Relaxed structures from a DFT study of the fcc Cu(111) / bcc Mo(110) junction

They can include metastable forms and reference structures, such as a clean host or a free molecule. Learned potentials proposed many of the starting structures, and made any amorphous part.

The stack (Cu50Mo40), relaxed in r2SCAN under constraints:
90
Lattice="4.4176 0 0 0 12.6225 0 0 0 33" pbc="T T F"
Cu 1.535 0 6.5
Cu 3.743 1.262 6.5
Cu 1.535 2.524 6.5
Cu 3.743 3.787 6.5
Cu 1.535 5.049 6.5
Cu 3.743 6.311 6.5
Cu 1.535 7.573 6.5
Cu 3.743 8.836 6.5
Cu 1.535 10.098 6.5
Cu 3.743 11.36 6.5
Cu 2.995 0 8.559
Cu 0.786 1.262 8.559
Cu 2.995 2.524 8.559
Cu 0.786 3.787 8.559
Cu 2.995 5.049 8.559
Cu 0.786 6.311 8.559
Cu 2.995 7.573 8.559
Cu 0.786 8.836 8.559
Cu 2.995 10.098 8.559
Cu 0.786 11.36 8.559
Cu 2.261 1.241 10.612
Cu 0.058 2.499 10.608
Cu 2.257 3.779 10.606
Cu 0.035 5.041 10.591
Cu 2.224 6.315 10.591
Cu 0.02 7.586 10.586
Cu 2.242 8.842 10.622
Cu 0.055 10.102 10.641
Cu 2.269 11.341 10.637
Cu 0.05 12.596 10.621
Cu 3.763 3.75 12.646
Cu 1.515 5.032 12.642
Cu 3.676 6.323 12.594
Cu 1.437 7.607 12.635
Cu 3.743 1.211 12.67
Cu 1.566 2.498 12.663
Cu 3.667 8.863 12.697
Cu 1.512 12.577 12.682
Cu 1.48 10.104 12.766
Cu 3.703 11.342 12.766
Cu 0.736 6.286 14.605
Cu 0.846 1.225 14.701
Cu 3.157 2.426 14.747
Cu 2.907 0 14.835
Cu 0.922 3.676 14.751
Cu 0.572 8.936 14.83
Mo 3.065 5 14.873
Mo 2.836 7.548 14.873
Cu 2.795 10.185 14.918
Cu 0.632 11.419 14.925
Mo 1.865 2.235 16.989
Mo 1.844 5.482 17.011
Mo 4.154 7.132 17
Cu 4.166 10.259 17.041
Cu 1.955 11.688 17.048
Mo 4.115 0.765 17.063
Mo 4.052 3.848 17.067
Mo 1.93 8.695 17.106
Mo 1.884 0.719 19.227
Mo 4.085 2.306 19.205
Mo 1.876 3.87 19.243
Mo 4.076 5.477 19.236
Mo 1.905 7.052 19.223
Mo 1.892 10.188 19.225
Mo 4.102 11.807 19.186
Mo 4.098 8.65 19.261
Mo 1.889 11.769 21.442
Mo 4.092 0.729 21.452
Mo 1.88 2.31 21.456
Mo 4.088 3.888 21.463
Mo 1.88 5.469 21.464
Mo 4.097 7.046 21.463
Mo 1.885 8.622 21.467
Mo 4.098 10.205 21.456
Mo 1.882 0.733 23.695
Mo 4.091 2.311 23.695
Mo 1.882 3.888 23.695
Mo 4.091 5.466 23.695
Mo 1.882 7.044 23.695
Mo 4.091 8.622 23.695
Mo 1.882 10.2 23.695
Mo 4.091 11.777 23.695
Mo 4.091 0.733 25.931
Mo 1.882 2.311 25.931
Mo 4.091 3.888 25.931
Mo 1.882 5.466 25.931
Mo 4.091 7.044 25.931
Mo 1.882 8.622 25.931
Mo 4.091 10.2 25.931
Mo 1.882 11.777 25.931

The stack (Cu50Mo40), relaxed in r2SCAN under constraints:
90
Lattice="4.4176 0 0 0 12.6225 0 0 0 33" pbc="T T F"
Cu 1.535 0 6.5
Cu 3.743 1.262 6.5
Cu 1.535 2.524 6.5
Cu 3.743 3.787 6.5
Cu 1.535 5.049 6.5
Cu 3.743 6.311 6.5
Cu 1.535 7.573 6.5
Cu 3.743 8.836 6.5
Cu 1.535 10.098 6.5
Cu 3.743 11.36 6.5
Cu 2.995 0 8.559
Cu 0.786 1.262 8.559
Cu 2.995 2.524 8.559
Cu 0.786 3.787 8.559
Cu 2.995 5.049 8.559
Cu 0.786 6.311 8.559
Cu 2.995 7.573 8.559
Cu 0.786 8.836 8.559
Cu 2.995 10.098 8.559
Cu 0.786 11.36 8.559
Cu 2.245 1.253 10.593
Cu 0.051 2.522 10.608
Cu 2.261 3.792 10.618
Cu 0.051 5.054 10.634
Cu 2.258 6.311 10.625
Cu 0.045 7.574 10.619
Cu 2.242 8.833 10.624
Cu 0.019 10.088 10.611
Cu 2.229 11.341 10.597
Cu 0.025 12.606 10.583
Cu 3.719 1.233 12.619
Cu 1.555 2.511 12.65
Cu 1.461 12.595 12.616
Cu 3.766 3.778 12.683
Cu 1.561 5.048 12.71
Cu 3.735 6.333 12.704
Cu 1.514 7.584 12.683
Cu 3.668 8.838 12.704
Cu 1.423 10.095 12.687
Cu 3.634 11.345 12.665
Cu 2.838 0.056 14.697
Cu 0.786 1.249 14.659
Cu 3.151 2.446 14.722
Cu 0.86 6.353 14.749
Cu 0.563 11.44 14.735
Cu 0.999 3.683 14.756
Cu 2.976 7.556 14.826
Cu 0.682 8.761 14.762
Mo 3.205 4.984 15.018
Mo 2.775 10.131 14.998
Mo 4.11 0.498 16.974
Mo 1.86 2.051 16.976
Mo 4.037 3.616 17.049
Mo 1.754 5.253 16.957
Cu 4.06 6.895 16.995
Cu 1.92 8.296 16.999
Mo 4.215 9.933 16.965
Mo 1.936 11.546 17.028
Mo 1.889 0.49 19.199
Mo 4.084 2.062 19.202
Mo 1.871 3.634 19.202
Mo 4.055 5.231 19.192
Mo 1.877 6.789 19.162
Mo 4.101 8.39 19.161
Mo 1.918 9.95 19.193
Mo 4.103 11.544 19.198
Mo 4.094 0.49 21.426
Mo 1.88 2.066 21.427
Mo 4.087 3.651 21.425
Mo 1.874 5.228 21.417
Mo 4.092 6.81 21.408
Mo 1.884 8.371 21.409
Mo 4.1 9.953 21.418
Mo 1.887 11.529 21.425
Mo 1.883 0.49 23.655
Mo 4.092 2.068 23.655
Mo 1.883 3.646 23.655
Mo 4.092 5.224 23.655
Mo 1.883 6.802 23.655
Mo 4.092 8.379 23.655
Mo 1.883 9.957 23.655
Mo 4.092 11.535 23.655
Mo 4.092 0.49 25.891
Mo 1.883 2.068 25.891
Mo 4.092 3.646 25.891
Mo 1.883 5.224 25.891
Mo 4.092 6.802 25.891
Mo 1.883 8.379 25.891
Mo 4.092 9.957 25.891
Mo 1.883 11.535 25.891

The stack (Cu50Mo40), relaxed in r2SCAN under constraints:
90
Lattice="4.4176 0 0 0 12.6225 0 0 0 33" pbc="T T F"
Cu 1.535 0 6.5
Cu 3.743 1.262 6.5
Cu 1.535 2.524 6.5
Cu 3.743 3.787 6.5
Cu 1.535 5.049 6.5
Cu 3.743 6.311 6.5
Cu 1.535 7.573 6.5
Cu 3.743 8.836 6.5
Cu 1.535 10.098 6.5
Cu 3.743 11.36 6.5
Cu 2.995 0 8.559
Cu 0.786 1.262 8.559
Cu 2.995 2.524 8.559
Cu 0.786 3.787 8.559
Cu 2.995 5.049 8.559
Cu 0.786 6.311 8.559
Cu 2.995 7.573 8.559
Cu 0.786 8.836 8.559
Cu 2.995 10.098 8.559
Cu 0.786 11.36 8.559
Cu 2.232 1.263 10.602
Cu 0.05 2.532 10.604
Cu 2.266 3.79 10.625
Cu 0.067 5.065 10.621
Cu 2.26 6.312 10.624
Cu 0.044 7.582 10.621
Cu 2.259 8.839 10.617
Cu 0.038 10.083 10.61
Cu 2.233 11.354 10.605
Cu 0.021 12.61 10.587
Cu 3.702 1.263 12.608
Cu 1.456 12.598 12.641
Cu 1.532 2.546 12.691
Cu 3.779 3.822 12.676
Cu 1.566 5.053 12.717
Cu 3.734 6.339 12.689
Cu 1.502 7.601 12.673
Cu 3.69 8.832 12.73
Cu 1.467 10.075 12.684
Cu 3.664 11.322 12.651
Cu 0.811 1.266 14.664
Cu 0.819 6.355 14.702
Cu 0.639 11.276 14.718
Mo 2.942 0.025 14.847
Cu 3.143 5.145 14.814
Cu 2.877 7.59 14.832
Cu 2.787 10.016 14.813
Mo 3.104 2.557 14.888
Cu 0.91 3.91 14.899
Cu 0.614 8.794 14.892
Mo 1.835 2.181 16.985
Mo 1.833 5.475 17.049
Mo 4.074 6.848 17.038
Mo 4.048 0.718 17.053
Cu 4.041 3.807 17.115
Cu 1.888 8.556 17.058
Mo 4.083 10.194 17.057
Mo 1.867 11.613 17.06
Mo 4.06 8.533 19.14
Mo 1.838 3.81 19.165
Mo 4.05 5.406 19.231
Mo 1.848 6.947 19.222
Mo 4.054 11.674 19.236
Mo 1.857 0.64 19.257
Mo 4.039 2.214 19.262
Mo 1.85 10.111 19.25
Mo 4.053 3.802 21.439
Mo 1.849 8.532 21.432
Mo 4.059 0.645 21.468
Mo 1.843 2.227 21.475
Mo 1.844 5.375 21.456
Mo 4.057 6.958 21.454
Mo 4.059 10.108 21.471
Mo 1.846 11.693 21.461
Mo 1.849 0.64 23.692
Mo 4.058 2.218 23.692
Mo 1.849 3.796 23.692
Mo 4.058 5.374 23.692
Mo 1.849 6.952 23.692
Mo 4.058 8.529 23.692
Mo 1.849 10.107 23.692
Mo 4.058 11.685 23.692
Mo 4.058 0.64 25.929
Mo 1.849 2.218 25.929
Mo 4.058 3.796 25.929
Mo 1.849 5.374 25.929
Mo 4.058 6.952 25.929
Mo 1.849 8.529 25.929
Mo 4.058 10.107 25.929
Mo 1.849 11.685 25.929

One of the parted halves (Mo40), relaxed in r2SCAN with the first 16 atoms held:
40
Lattice="4.4176 0 0 0 12.6225 0 0 0 33" pbc="T T F"
Mo 1.882 0.733 23.695
Mo 4.091 2.311 23.695
Mo 1.882 3.888 23.695
Mo 4.091 5.466 23.695
Mo 1.882 7.044 23.695
Mo 4.091 8.622 23.695
Mo 1.882 10.2 23.695
Mo 4.091 11.777 23.695
Mo 4.091 0.733 25.931
Mo 1.882 2.311 25.931
Mo 4.091 3.888 25.931
Mo 1.882 5.466 25.931
Mo 4.091 7.044 25.931
Mo 1.882 8.622 25.931
Mo 4.091 10.2 25.931
Mo 1.882 11.777 25.931
Mo 4.091 0.733 17.08
Mo 1.883 2.31 17.079
Mo 4.091 3.888 17.08
Mo 1.883 5.465 17.08
Mo 4.091 7.044 17.08
Mo 1.883 8.622 17.079
Mo 4.091 10.201 17.08
Mo 1.882 11.777 17.081
Mo 1.883 0.733 19.21
Mo 4.091 2.311 19.21
Mo 1.882 3.888 19.21
Mo 4.091 5.466 19.21
Mo 1.883 7.044 19.21
Mo 4.091 8.622 19.21
Mo 1.882 10.199 19.21
Mo 4.091 11.777 19.21
Mo 4.091 0.733 21.457
Mo 1.882 2.31 21.457
Mo 4.091 3.889 21.457
Mo 1.882 5.466 21.457
Mo 4.091 7.045 21.457
Mo 1.882 8.621 21.457
Mo 4.091 10.2 21.457
Mo 1.882 11.777 21.457
